Relaxed point defects in CaMgTe2 (R-3m)

Each is one defect in a periodic cell, named by the atoms that it adds and removes. Nearby atoms may have rearranged, and its site needn't be the most stable one. Unless it was free, the lattice is the bulk crystal's, which may come from another functional.

One Te vacancy (Ca12Mg12Te23, charge -2), relaxed in r2SCAN:
47
Lattice="-8.7096 2.5142 -7.1393 -2.1774 -8.7998 -7.1393 -10.8869 1.2571 7.1393" pbc="T T T"
Mg -11.034 -3.631 -10.474
Mg -11.328 -6.551 -10.041
Te -13.208 -2.375 -9.058
Te -6.453 -6.301 -9.046
Te -8.69 -2.433 -9.05
Ca -9.101 -5.247 -7.669
Ca -13.073 -4.966 -7.333
Ca -4.377 -5.052 -7.091
Ca -17.49 -5.036 -7.117
Ca -15.34 -1.309 -7.063
Ca -6.565 -1.261 -7.095
Ca -10.936 -1.23 -7.099
Ca -8.747 2.496 -7.115
Te -8.774 -7.519 -5.319
Te -10.905 -3.833 -5.32
Te -6.661 -3.843 -5.293
Te -4.372 -7.561 -5.201
Te -15.27 -3.833 -5.219
Te -13.171 -0.057 -5.241
Te -8.733 -0.005 -5.203
Te -19.695 -3.825 -5.084
Mg -4.475 -2.578 -3.68
Mg -15.227 -6.313 -3.595
Mg -10.906 -6.292 -3.609
Mg -6.557 -6.32 -3.618
Mg -17.458 -2.531 -3.573
Mg -13.04 -2.473 -3.609
Mg -8.754 -2.51 -3.618
Mg -15.197 1.264 -3.607
Mg -6.469 1.065 -3.337
Te -13.075 -5.036 -1.959
Te -2.175 -1.251 -1.959
Te -17.436 2.516 -1.959
Te -8.773 -5.059 -1.944
Te -6.485 -1.441 -1.912
Te -15.264 -1.268 -1.925
Te -10.891 -1.341 -1.919
Te -13.146 2.559 -1.921
Ca -8.66 -0.039 -0.186
Ca -13.048 0.013 -0.078
Ca -10.933 -3.823 0.021
Ca -4.357 -0.049 0.043
Te -10.859 1.274 1.81
Te -13.098 -2.506 1.942
Te -8.78 -2.503 1.92
Te -15.252 1.228 1.936
Mg -10.909 -1.228 3.547

One Te vacancy (Ca12Mg12Te23, charge +1, atomic moments summing to 0.2 μB), relaxed in r2SCAN:
47
Lattice="-8.7096 2.5142 -7.1393 -2.1774 -8.7998 -7.1393 -10.8869 1.2571 7.1393" pbc="T T T"
Mg -10.886 -3.585 -10.826
Te -6.577 -6.291 -9.058
Te -13.038 -2.53 -9.064
Te -8.74 -2.543 -9.059
Ca -17.43 -5.024 -7.134
Ca -13.047 -5.028 -7.136
Ca -8.725 -5.035 -7.116
Ca -4.359 -5.034 -7.138
Ca -6.541 -1.253 -7.139
Ca -10.88 -1.245 -7.12
Te -8.715 -7.545 -5.216
Te -15.255 -3.784 -5.216
Te -10.893 -3.773 -5.216
Te -6.533 -3.768 -5.2
Te -13.11 -0.025 -5.231
Te -4.305 -7.564 -5.128
Te -19.644 -3.795 -5.127
Te -8.704 0.056 -5.133
Mg -11.028 1.178 -3.669
Mg -6.375 1.172 -3.686
Mg -15.227 -6.279 -3.571
Mg -10.895 -6.288 -3.583
Mg -6.535 -6.272 -3.565
Mg -17.414 -2.509 -3.558
Mg -13.083 -2.526 -3.568
Mg -8.703 -2.515 -3.565
Mg -4.345 -2.505 -3.555
Mg -15.266 1.251 -3.568
Te -13.063 -5.014 -1.929
Te -8.723 -5.031 -1.931
Te -15.245 -1.255 -1.93
Te -10.855 -1.227 -1.947
Te -6.535 -1.217 -1.925
Te -2.168 -1.248 -1.928
Te -17.414 2.513 -1.928
Te -13.028 2.534 -1.95
Ca -13.039 0.019 -0.058
Ca -13.061 -7.535 -0.011
Ca -10.89 -3.778 0.005
Ca -6.551 -3.78 -0.033
Ca -8.703 0.017 0.005
Ca -4.341 0.005 0.021
Te -13.068 -2.457 1.89
Te -8.727 -2.521 1.922
Te -15.196 1.232 1.893
Te -10.881 1.262 1.912
Mg -10.877 -1.245 3.565

One Te vacancy (Ca12Mg12Te23, charge -1, atomic moments summing to 0.3 μB), relaxed in r2SCAN:
47
Lattice="-8.7096 2.5142 -7.1393 -2.1774 -8.7998 -7.1393 -10.8869 1.2571 7.1393" pbc="T T T"
Mg -10.968 -3.636 -10.667
Te -6.532 -6.317 -9.054
Te -8.743 -2.491 -9.06
Te -13.134 -2.447 -9.075
Ca -8.896 -5.131 -7.356
Ca -13.092 -5.001 -7.248
Ca -4.383 -5.057 -7.115
Ca -17.461 -5.041 -7.143
Ca -15.31 -1.292 -7.124
Ca -6.572 -1.264 -7.117
Ca -10.943 -1.226 -7.091
Te -8.77 -7.548 -5.284
Te -10.922 -3.819 -5.281
Te -6.642 -3.833 -5.269
Te -13.177 -0.061 -5.251
Te -4.348 -7.563 -5.191
Te -15.283 -3.816 -5.215
Te -8.721 0.015 -5.194
Te -19.681 -3.815 -5.125
Mg -15.239 -6.307 -3.597
Mg -10.91 -6.296 -3.597
Mg -6.55 -6.325 -3.588
Mg -4.427 -2.554 -3.609
Mg -17.452 -2.531 -3.572
Mg -13.065 -2.462 -3.599
Mg -8.754 -2.504 -3.587
Mg -15.202 1.234 -3.599
Mg -6.459 1.125 -3.525
Mg -9.427 2.099 -2.916
Te -8.761 -5.051 -1.952
Te -13.086 -5.025 -1.959
Te -2.185 -1.256 -1.952
Te -17.432 2.5 -1.96
Te -15.279 -1.275 -1.924
Te -10.879 -1.295 -1.937
Te -6.51 -1.346 -1.937
Te -13.099 2.547 -1.936
Ca -13.049 0.013 -0.094
Ca -8.702 -0.036 -0.108
Ca -10.922 -3.795 -0.007
Ca -4.357 -0.059 0.049
Ca -0.03 -0.016 -0.009
Te -13.101 -2.492 1.908
Te -8.774 -2.526 1.926
Te -15.242 1.218 1.911
Te -10.881 1.264 1.852
Mg -10.908 -1.237 3.54

One interstitial Te atom (Ca12Mg12Te25, charge -2), loosely relaxed in r2SCAN:
49
Lattice="-8.7096 2.5142 -7.1393 -2.1774 -8.7998 -7.1393 -10.8869 1.2571 7.1393" pbc="T T T"
Ca -10.734 -6.194 -14.019
Mg -10.913 -3.771 -10.779
Te -10.824 -6.247 -9.198
Te -6.598 -6.358 -9.119
Te -8.803 -2.53 -9.118
Te -13.035 -2.384 -9.097
Ca -4.466 -5.18 -7.257
Ca -13.011 -4.907 -7.306
Ca -6.716 -1.273 -7.252
Ca -8.766 -5.061 -7.16
Ca -17.412 -4.991 -7.235
Ca -10.928 -1.333 -6.961
Te -15.212 -3.783 -5.255
Te -6.589 -3.806 -5.29
Te -8.692 -7.516 -5.165
Te -10.853 -3.772 -5.168
Te -19.427 -3.675 -5.215
Te -4.413 -7.53 -5.079
Te -13.191 -0.074 -5.078
Te -8.727 -0.057 -5.082
Mg -4.45 -2.566 -3.803
Mg -10.939 -6.313 -3.69
Mg -17.372 -2.487 -3.564
Mg -10.947 1.224 -3.643
Mg -6.548 1.241 -3.646
Mg -6.496 -6.279 -3.545
Mg -15.235 -6.087 -3.533
Mg -13.072 -2.54 -3.514
Mg -8.686 -2.486 -3.547
Mg -15.269 1.264 -3.515
Te -13.043 -5.102 -1.998
Te -8.666 -5.003 -1.975
Te -6.403 -1.297 -1.961
Te -17.469 2.577 -1.992
Te -15.293 -1.282 -1.897
Te -10.898 -1.248 -1.919
Te -13.063 2.502 -1.916
Te -2.095 -1.214 -0.844
Ca -8.573 -0.015 -0.174
Ca -10.853 -3.787 -0.1
Ca -6.516 -3.761 -0.013
Ca -13.057 -0.001 0.121
Ca -4.439 0.004 0.179
Te -10.461 1.497 1.463
Te -13.163 -2.956 1.584
Te -15.664 1.39 1.591
Te -8.707 -2.485 1.879
Te -12.967 0.046 3.128
Mg -10.694 -1.347 3.609

One interstitial Te atom (Ca12Mg12Te25, charge -1, atomic moments summing to 0.5 μB), loosely relaxed in r2SCAN:
49
Lattice="-8.7096 2.5142 -7.1393 -2.1774 -8.7998 -7.1393 -10.8869 1.2571 7.1393" pbc="T T T"
Mg -10.894 -3.748 -10.771
Te -10.836 -6.257 -9.188
Te -6.552 -6.354 -9.133
Te -8.781 -2.494 -9.137
Te -13.018 -2.414 -9.118
Ca -17.414 -4.986 -7.266
Ca -13.026 -4.961 -7.302
Ca -8.748 -5.05 -7.209
Ca -4.431 -5.148 -7.245
Ca -6.676 -1.263 -7.25
Ca -10.91 -1.448 -6.954
Ca -21.561 -4.907 -6.907
Te -6.601 -3.81 -5.303
Te -15.213 -3.734 -5.302
Te -8.767 -7.503 -5.167
Te -10.88 -3.852 -5.166
Te -19.426 -3.675 -5.204
Te -4.391 -7.497 -5.099
Te -13.167 -0.06 -5.098
Te -8.689 -0.058 -5.097
Mg -4.498 -2.601 -3.853
Mg -15.217 -6.039 -3.711
Mg -10.974 -6.338 -3.645
Mg -10.925 1.234 -3.64
Mg -6.513 1.238 -3.633
Mg -6.512 -6.29 -3.546
Mg -17.368 -2.482 -3.546
Mg -13.078 -2.52 -3.527
Mg -8.706 -2.496 -3.544
Mg -15.255 1.248 -3.527
Te -13.071 -5.1 -1.997
Te -8.661 -4.998 -1.98
Te -6.416 -1.267 -1.983
Te -17.49 2.547 -2.003
Te -15.276 -1.277 -1.906
Te -10.911 -1.242 -1.931
Te -13.064 2.492 -1.935
Te -2.129 -1.24 -0.711
Ca -8.624 -0.004 -0.167
Ca -10.846 -3.787 -0.122
Ca -6.477 -3.737 -0.068
Ca -13.078 -0.004 0.16
Ca -4.521 0.074 0.181
Te -13.112 -2.829 1.616
Te -15.542 1.371 1.61
Te -10.627 1.397 1.552
Te -8.662 -2.51 1.843
Mg -10.674 -1.347 3.414
Te -13.027 0.034 3.585

One interstitial Ca atom (Ca13Mg12Te24, charge +2), relaxed in r2SCAN:
49
Lattice="-8.7096 2.5142 -7.1393 -2.1774 -8.7998 -7.1393 -10.8869 1.2571 7.1393" pbc="T T T"
Mg -10.9 -3.844 -10.725
Te -10.921 -6.303 -9.099
Te -6.595 -6.299 -9.079
Te -8.752 -2.553 -9.08
Te -13.034 -2.524 -9.084
Ca -8.819 -5.09 -7.173
Ca -4.423 -5.073 -7.195
Ca -17.357 -4.969 -7.158
Ca -13.071 -5.013 -7.179
Ca -6.593 -1.291 -7.185
Ca -10.884 -1.296 -7.066
Ca -21.668 -4.964 -7.024
Te -6.678 -3.856 -5.326
Te -15.221 -3.704 -5.264
Te -8.761 -7.551 -5.203
Te -4.362 -7.521 -5.206
Te -10.918 -3.8 -5.216
Te -19.534 -3.742 -5.199
Te -13.063 -0.002 -5.194
Te -8.69 -0.014 -5.21
Mg -6.55 -6.319 -3.618
Mg -17.44 -2.529 -3.596
Mg -13.033 -2.486 -3.595
Mg -8.753 -2.513 -3.619
Mg -15.195 1.27 -3.594
Mg -10.877 1.263 -3.638
Mg -6.604 1.286 -3.58
Mg -10.804 -6.229 -3.524
Mg -4.94 -2.823 -3.518
Mg -15.178 -5.737 -3.377
Te -8.644 -4.995 -1.951
Te -15.315 -1.299 -1.995
Te -10.845 -1.262 -1.981
Te -13.046 2.558 -1.98
Te -12.977 -4.977 -1.888
Te -6.548 -1.214 -1.93
Te -17.326 2.571 -1.88
Te -2.098 -1.184 -1.522
Ca -13.105 -0.024 -0.391
Ca -10.798 -3.758 -0.031
Ca -6.464 -3.737 -0.041
Ca -8.714 -0.006 -0.032
Ca -4.407 0.031 0.087
Te -13.11 -2.691 1.789
Te -15.388 1.28 1.824
Te -8.629 -2.536 1.867
Te -10.791 1.32 1.905
Ca -13.088 -0.056 2.851
Mg -10.325 -1.491 3.768

One interstitial Ca atom (Ca13Mg12Te24, charge +1, atomic moments summing to 0.3 μB), relaxed in r2SCAN:
49
Lattice="-8.7096 2.5142 -7.1393 -2.1774 -8.7998 -7.1393 -10.8869 1.2571 7.1393" pbc="T T T"
Mg -10.902 -3.796 -10.8
Te -13.011 -2.417 -9.168
Te -6.674 -6.304 -9.12
Te -10.927 -6.249 -9.112
Te -8.736 -2.628 -9.001
Ca -4.546 -5.113 -7.291
Ca -13.059 -4.858 -7.27
Ca -2.206 -8.767 -7.132
Ca -8.809 -5.068 -7.103
Ca -17.311 -5.009 -7.069
Ca -10.865 -1.201 -7.129
Ca -6.501 -1.254 -7.034
Te -4.422 -7.535 -5.216
Te -19.587 -3.793 -5.248
Te -6.628 -3.802 -5.235
Te -15.225 -3.704 -5.225
Te -10.922 -3.713 -5.224
Te -13.066 -0.007 -5.197
Te -8.686 0.024 -5.222
Te -8.857 -7.507 -5.14
Mg -6.554 -6.269 -3.593
Mg -10.935 -6.198 -3.561
Mg -17.454 -2.589 -3.639
Mg -13.08 -2.487 -3.579
Mg -8.766 -2.517 -3.595
Mg -15.142 1.286 -3.602
Mg -10.889 1.284 -3.618
Mg -6.62 1.283 -3.572
Mg -15.294 -6.047 -3.514
Mg -4.735 -2.51 -3.516
Mg -18.528 0.717 -3.204
Te -13.084 -5.01 -1.958
Te -10.897 -1.257 -1.983
Te -15.364 -1.241 -1.99
Te -13.046 2.57 -1.976
Te -8.695 -5.024 -1.941
Te -6.657 -1.189 -1.921
Te -17.274 2.615 -1.775
Te -2.462 -1.045 -1.55
Ca -13.111 -0.011 -0.274
Ca -10.869 -3.783 -0.055
Ca -6.438 -3.773 -0.111
Ca -8.819 0.046 -0.008
Ca -4.587 0.085 0.172
Te -13.274 -2.782 1.601
Te -8.553 -2.59 1.723
Te -10.878 1.575 1.735
Te -15.072 1.141 1.972
Ca -12.33 -0.528 3.075

One interstitial Mg atom (Ca12Mg13Te24, charge +2), relaxed in r2SCAN:
49
Lattice="-8.7096 2.5142 -7.1393 -2.1774 -8.7998 -7.1393 -10.8869 1.2571 7.1393" pbc="T T T"
Mg -10.894 -3.835 -10.69
Te -10.912 -6.298 -9.07
Te -6.58 -6.279 -9.054
Te -8.731 -2.56 -9.057
Te -13.038 -2.544 -9.064
Ca -17.374 -4.98 -7.164
Ca -13.087 -5.03 -7.159
Ca -4.384 -5.028 -7.162
Ca -6.547 -1.285 -7.164
Ca -8.778 -5.069 -7.13
Ca -21.716 -4.995 -7.099
Ca -10.882 -1.311 -7.081
Te -6.596 -3.808 -5.26
Te -8.766 -7.551 -5.2
Te -4.341 -7.52 -5.231
Te -19.573 -3.761 -5.206
Te -10.921 -3.819 -5.204
Te -15.235 -3.727 -5.244
Te -13.048 0.008 -5.211
Te -8.68 -0.002 -5.233
Mg -6.539 -6.298 -3.616
Mg -17.444 -2.53 -3.595
Mg -13.045 -2.495 -3.604
Mg -8.728 -2.514 -3.616
Mg -15.215 1.261 -3.602
Mg -10.858 1.272 -3.629
Mg -10.826 -6.25 -3.506
Mg -6.591 1.286 -3.548
Mg -15.227 -5.869 -3.41
Mg -4.75 -2.732 -3.44
Te -15.296 -1.29 -1.986
Te -10.841 -1.271 -1.992
Te -13.054 2.565 -1.993
Te -13.014 -4.991 -1.898
Te -8.66 -5 -1.946
Te -6.552 -1.214 -1.921
Te -17.363 2.541 -1.896
Te -2.168 -1.248 -1.75
Ca -13.078 -0.006 -0.375
Ca -10.819 -3.758 -0.026
Ca -6.484 -3.744 -0.02
Ca -8.725 -0.018 -0.017
Ca -4.401 0.032 0.06
Te -13.057 -2.535 1.883
Te -8.664 -2.535 1.896
Te -10.899 1.25 1.916
Te -15.255 1.263 1.883
Mg -13.084 -0.017 2.776
Mg -10.51 -1.457 3.727

One interstitial Mg atom (Ca12Mg13Te24, charge +1, atomic moments summing to 0.3 μB), relaxed in r2SCAN:
49
Lattice="-8.7096 2.5142 -7.1393 -2.1774 -8.7998 -7.1393 -10.8869 1.2571 7.1393" pbc="T T T"
Mg -10.876 -3.774 -10.712
Te -10.901 -6.296 -9.092
Te -6.53 -6.276 -9.061
Te -8.704 -2.515 -9.06
Te -13.043 -2.632 -9
Ca -8.778 -5.067 -7.188
Ca -17.343 -4.905 -7.226
Ca -13.092 -5.102 -7.099
Ca -21.622 -4.941 -7.055
Ca -10.872 -1.273 -7.124
Ca -15.192 -1.231 -7.111
Te -6.633 -3.829 -5.323
Te -8.757 -7.55 -5.227
Te -4.332 -7.519 -5.232
Te -10.917 -3.813 -5.228
Te -19.521 -3.73 -5.183
Te -15.212 -3.725 -5.212
Te -13.035 0.014 -5.215
Te -8.677 0.008 -5.233
Mg -6.523 -6.328 -3.641
Mg -17.413 -2.51 -3.562
Mg -13.035 -2.49 -3.597
Mg -8.744 -2.482 -3.64
Mg -15.206 1.268 -3.596
Mg -10.851 1.277 -3.633
Mg -6.526 1.263 -3.575
Mg -10.846 -6.263 -3.541
Mg -15.189 -6.01 -3.458
Mg -4.996 -2.888 -3.316
Te -8.613 -4.97 -2.001
Te -15.266 -1.274 -1.972
Te -10.85 -1.242 -1.996
Te -13.035 2.544 -1.998
Te -12.989 -4.98 -1.924
Te -6.622 -1.182 -1.863
Te -17.34 2.556 -1.929
Te -1.989 -1.146 -1.683
Ca -13.072 -0.002 -0.277
Ca -10.744 -3.766 -0.084
Ca -15.223 -3.764 -0.016
Ca -17.404 0.013 -0.02
Ca -8.786 0.011 0.039
Ca -4.361 0.02 0.015
Te -12.902 -2.615 1.778
Te -15.25 1.449 1.772
Te -8.652 -2.517 1.923
Te -11.056 1.16 1.973
Mg -13.571 -0.287 2.941
Mg -10.627 -1.353 3.671

Te in place of one Ca atom (Ca11Mg12Te25, charge -2), loosely relaxed in r2SCAN:
48
Lattice="-8.7096 2.5142 -7.1393 -2.1774 -8.7998 -7.1393 -10.8869 1.2571 7.1393" pbc="T T T"
Mg -10.87 -3.779 -10.748
Te -6.489 -6.289 -9.052
Te -8.763 -2.46 -9.085
Te -10.833 -6.218 -8.999
Te -13.008 -2.404 -8.992
Te -9.673 1.317 -7.319
Ca -13.038 -4.972 -7.166
Ca -6.762 -1.025 -7.154
Ca -4.317 -5.098 -7.14
Ca -17.51 -5.03 -7.148
Ca -8.655 -5.02 -7.14
Ca -10.858 -1.361 -6.953
Te -8.609 -7.555 -5.284
Te -15.252 -3.715 -5.279
Te -19.584 -3.773 -5.166
Te -10.846 -3.846 -5.154
Te -6.551 -3.711 -5.245
Te -13.061 -0.037 -5.088
Te -4.448 -7.394 -4.971
Te -8.649 -0.093 -4.774
Mg -15.141 -6.033 -3.68
Mg -4.481 -2.581 -3.657
Mg -10.898 -6.344 -3.603
Mg -17.49 -2.51 -3.58
Mg -15.222 1.264 -3.58
Mg -6.557 -6.259 -3.535
Mg -10.881 1.331 -3.495
Mg -6.461 1.322 -3.522
Mg -8.702 -2.581 -3.432
Mg -13.083 -2.542 -3.443
Te -2.273 -1.056 -2.605
Te -17.291 2.516 -2.118
Te -13.043 -5.013 -1.975
Te -8.661 -5.026 -1.908
Te -15.336 -1.256 -1.883
Te -10.898 -1.274 -1.818
Te -6.398 -1.233 -1.824
Te -13.058 2.525 -1.849
Ca -10.929 -3.859 0.004
Ca -6.491 -3.709 0.018
Ca -3.991 -0.089 0.025
Ca -13.117 -0.007 0.003
Ca -8.634 0.019 -0.021
Te -15.331 1.272 1.834
Te -10.821 1.301 1.762
Te -13.078 -2.551 1.861
Te -8.727 -2.526 1.869
Mg -10.813 -1.212 3.476

Te in place of one Ca atom (Ca11Mg12Te25, charge -4), loosely relaxed in r2SCAN:
48
Lattice="-8.7096 2.5142 -7.1393 -2.1774 -8.7998 -7.1393 -10.8869 1.2571 7.1393" pbc="T T T"
Mg -10.95 -4.418 -11.507
Te -10.848 -6.229 -9.099
Te -6.413 -6.361 -9.001
Te -8.594 -2.475 -8.98
Te -13.152 -2.428 -8.888
Ca -13.051 -5.003 -7.175
Ca -8.586 -5.026 -7.181
Ca -10.806 -1.203 -7.201
Ca -4.16 -5.408 -7.091
Ca -17.493 -5.075 -7.147
Te -2.47 -8.017 -6.912
Te -10.775 -3.753 -5.374
Te -15.247 -3.748 -5.36
Te -8.804 -7.518 -5.254
Te -6.493 -3.72 -5.218
Te -13.08 0.084 -5.236
Te -8.737 -0.046 -5.087
Te -19.142 -3.776 -4.903
Te -4.97 -7.376 -4.689
Mg -12.957 -2.329 -3.819
Mg -15.189 -6.266 -3.596
Mg -10.966 -6.295 -3.65
Mg -4.363 -2.648 -3.554
Mg -8.669 -2.439 -3.59
Mg -6.513 1.2 -3.575
Mg -15.332 1.292 -3.567
Mg -10.906 1.281 -3.494
Mg -17.242 -2.433 -3.438
Mg -6.833 -6.183 -3.24
Te -13.062 -4.649 -2.45
Te -2.21 -1.409 -2.187
Te -17.372 2.522 -2.022
Te -8.84 -4.932 -1.87
Te -15.224 -1.261 -1.88
Te -10.88 -1.269 -1.886
Te -6.437 -1.196 -1.847
Te -13.131 2.387 -1.74
Ca -11.248 -4.294 0.002
Ca -6.585 -3.706 0.027
Ca -8.702 -0.003 -0.046
Ca -3.839 0.018 -0.009
Ca -17.441 0.106 0.029
Ca -13.075 -0.172 0.078
Te -10.91 1.223 1.839
Te -8.776 -2.523 1.868
Te -15.225 1.228 1.922
Te -13.035 -2.712 1.966
Mg -10.814 -1.336 3.615

Te in place of one Ca atom (Ca11Mg12Te25, charge -1, atomic moments summing to 0.6 μB), loosely relaxed in r2SCAN:
48
Lattice="-8.7096 2.5142 -7.1393 -2.1774 -8.7998 -7.1393 -10.8869 1.2571 7.1393" pbc="T T T"
Mg -10.821 -3.761 -10.715
Te -6.485 -6.301 -9.046
Te -10.844 -6.25 -9.031
Te -13.006 -2.448 -9.027
Te -8.74 -2.421 -9.047
Ca -13.038 -4.988 -7.165
Ca -8.685 -5.013 -7.159
Te -9.772 1.673 -7.166
Ca -17.513 -5.035 -7.136
Ca -10.867 -1.225 -7.014
Te -15.254 -3.734 -5.282
Te -8.665 -7.538 -5.242
Te -10.859 -3.789 -5.205
Te -6.54 -3.777 -5.247
Te -19.576 -3.757 -5.15
Te -13.076 -0.013 -5.117
Te -4.41 -7.437 -4.995
Te -8.595 -0.119 -4.91
Mg -15.133 -6.083 -3.686
Mg -10.915 -6.323 -3.569
Mg -4.5 -2.605 -3.646
Mg -17.468 -2.515 -3.586
Mg -6.592 -6.282 -3.518
Mg -13.064 -2.559 -3.506
Mg -8.732 -2.606 -3.477
Mg -15.272 1.276 -3.544
Mg -10.881 1.27 -3.476
Mg -6.453 1.328 -3.545
Te -2.228 -1.133 -2.495
Te -13.036 -4.998 -1.987
Te -17.363 2.506 -2.027
Te -8.689 -5.032 -1.91
Te -15.283 -1.275 -1.912
Te -10.883 -1.275 -1.866
Te -6.449 -1.244 -1.873
Te -13.073 2.528 -1.875
Ca -15.181 -3.831 -0.011
Ca -10.928 -3.848 0.008
Ca -6.493 -3.737 -0.004
Ca -13.08 -0.008 -0.01
Ca -8.653 0.007 -0.023
Ca -17.456 0.087 -0.016
Ca -4.206 -0.041 0.052
Te -10.825 1.291 1.791
Te -13.064 -2.524 1.899
Te -8.705 -2.534 1.868
Te -15.256 1.262 1.885
Mg -10.758 -1.227 3.458

Te in place of one Ca atom (Ca11Mg12Te25, charge -3, atomic moments summing to 0.5 μB), relaxed in r2SCAN:
48
Lattice="-8.7096 2.5142 -7.1393 -2.1774 -8.7998 -7.1393 -10.8869 1.2571 7.1393" pbc="T T T"
Mg -10.882 -3.753 -10.733
Te -6.489 -6.317 -9.053
Te -8.739 -2.461 -9.091
Te -10.843 -6.223 -8.99
Te -13.016 -2.429 -8.98
Ca -17.52 -5.034 -7.153
Ca -8.666 -4.989 -7.15
Ca -13.039 -4.969 -7.145
Ca -15.185 -1.222 -7.096
Ca -10.764 -1.045 -7.11
Ca -6.918 -0.811 -7.135
Te -9.274 1.587 -7.142
Te -8.605 -7.526 -5.325
Te -15.261 -3.772 -5.259
Te -6.56 -3.698 -5.287
Te -10.859 -3.754 -5.221
Te -19.563 -3.773 -5.118
Te -13.027 -0.017 -5.127
Te -4.469 -7.37 -4.953
Te -8.698 -0.257 -4.627
Mg -10.904 -6.296 -3.685
Mg -4.533 -2.594 -3.706
Mg -15.213 -6.237 -3.644
Mg -17.45 -2.524 -3.584
Mg -15.176 1.274 -3.639
Mg -6.565 -6.236 -3.539
Mg -13.081 -2.544 -3.466
Mg -10.868 1.319 -3.512
Mg -6.496 1.255 -3.505
Mg -8.716 -2.667 -3.36
Te -2.382 -1.326 -2.512
Te -17.224 2.534 -2.22
Te -13.063 -5.025 -2.029
Te -8.666 -5.052 -1.89
Te -15.349 -1.242 -1.915
Te -13.047 2.516 -1.855
Te -10.957 -1.291 -1.767
Te -6.361 -1.239 -1.753
Ca -10.96 -3.895 0
Ca -15.211 -3.829 -0.029
Ca -3.837 -0.095 -0.016
Ca -13.174 -0.02 0.013
Ca -8.654 0 -0.024
Te -13.081 -2.589 1.829
Te -15.383 1.303 1.794
Te -10.882 1.273 1.793
Te -8.74 -2.538 1.853
Mg -10.836 -1.204 3.526

Ca in place of one Te atom (Ca13Mg12Te23, charge +2), loosely relaxed in r2SCAN:
48
Lattice="-8.7096 2.5142 -7.1393 -2.1774 -8.7998 -7.1393 -10.8869 1.2571 7.1393" pbc="T T T"
Mg -10.855 -3.144 -10.796
Ca -10.908 -6.273 -10.081
Te -6.54 -6.288 -9.014
Te -13.041 -2.526 -9.042
Te -8.716 -2.52 -9.017
Ca -8.762 -5.064 -7.059
Ca -17.44 -5.027 -7.113
Ca -13.013 -5.034 -7.065
Ca -4.348 -5.015 -7.123
Ca -6.519 -1.253 -7.119
Ca -10.884 -1.244 -7.092
Te -13.238 -0.099 -5.306
Te -8.682 -7.568 -5.167
Te -15.283 -3.807 -5.198
Te -6.529 -3.764 -5.182
Te -10.892 -3.739 -5.163
Te -4.276 -7.575 -5.078
Te -8.699 0.093 -5.067
Te -19.674 -3.803 -5.046
Mg -11.406 0.949 -3.655
Mg -10.893 -6.292 -3.576
Mg -6.547 -6.253 -3.555
Mg -13.116 -2.576 -3.552
Mg -5.996 0.973 -3.637
Mg -15.325 1.246 -3.554
Mg -15.181 -6.284 -3.545
Mg -17.381 -2.491 -3.534
Mg -8.692 -2.54 -3.548
Mg -4.358 -2.516 -3.528
Te -8.756 -5.052 -1.915
Te -13.065 -5.016 -1.897
Te -10.823 -1.262 -1.941
Te -2.183 -1.26 -1.91
Te -15.231 -1.244 -1.922
Te -6.528 -1.245 -1.899
Te -17.412 2.509 -1.889
Te -13.033 2.581 -1.946
Ca -6.627 -3.832 -0.053
Ca -12.958 0.072 -0.142
Ca -10.899 -3.786 0.022
Ca -4.341 -0.004 0.046
Ca -8.688 0.053 0.063
Te -13.063 -2.327 1.812
Te -15.09 1.176 1.821
Te -8.761 -2.532 1.94
Te -10.869 1.271 1.958
Mg -10.852 -1.199 3.59
Ca -10.891 1.259 7.108

Ca in place of one Te atom (Ca13Mg12Te23, charge +4), loosely relaxed in r2SCAN:
48
Lattice="-8.7096 2.5142 -7.1393 -2.1774 -8.7998 -7.1393 -10.8869 1.2571 7.1393" pbc="T T T"
Mg -10.785 -3.066 -10.834
Ca -11.005 -6.271 -10.36
Te -6.639 -6.273 -8.962
Te -12.973 -2.621 -9.049
Te -8.733 -2.586 -8.949
Ca -17.44 -5.049 -7.156
Ca -10.899 -1.244 -7.105
Ca -13.24 -4.881 -6.86
Ca -8.525 -4.924 -6.831
Te -13.311 -0.146 -5.354
Te -8.7 -7.56 -5.195
Te -10.886 -3.754 -5.19
Te -4.31 -7.575 -5.147
Te -15.415 -3.77 -5.124
Te -6.414 -3.697 -5.086
Te -8.723 0.1 -5.089
Te -19.717 -3.821 -5.002
Mg -11.481 0.878 -3.77
Mg -5.947 0.978 -3.693
Mg -15.187 -6.294 -3.555
Mg -10.902 -6.296 -3.575
Mg -13.146 -2.569 -3.552
Mg -15.336 1.212 -3.565
Mg -6.539 -6.248 -3.547
Mg -8.681 -2.543 -3.528
Mg -4.288 -2.475 -3.509
Mg -17.41 -2.509 -3.396
Te -12.887 2.596 -1.967
Te -8.774 -5.068 -1.939
Te -13.076 -5.009 -1.927
Te -2.175 -1.26 -1.931
Te -15.199 -1.224 -1.905
Te -10.75 -1.186 -1.95
Te -6.565 -1.172 -1.898
Te -17.406 2.499 -1.92
Ca -12.926 0.09 -0.168
Ca -6.66 -3.857 -0.107
Ca -10.923 -3.786 -0.012
Ca -15.217 -3.741 -0.003
Ca -17.379 0.023 0.013
Ca -4.357 -0.02 0.026
Ca -8.672 -0.237 0.262
Te -13.038 -2.289 1.784
Te -15.045 1.187 1.799
Te -10.819 1.296 1.891
Te -8.793 -2.67 2.013
Mg -10.858 -1.193 3.576
Ca -10.887 1.265 7.053
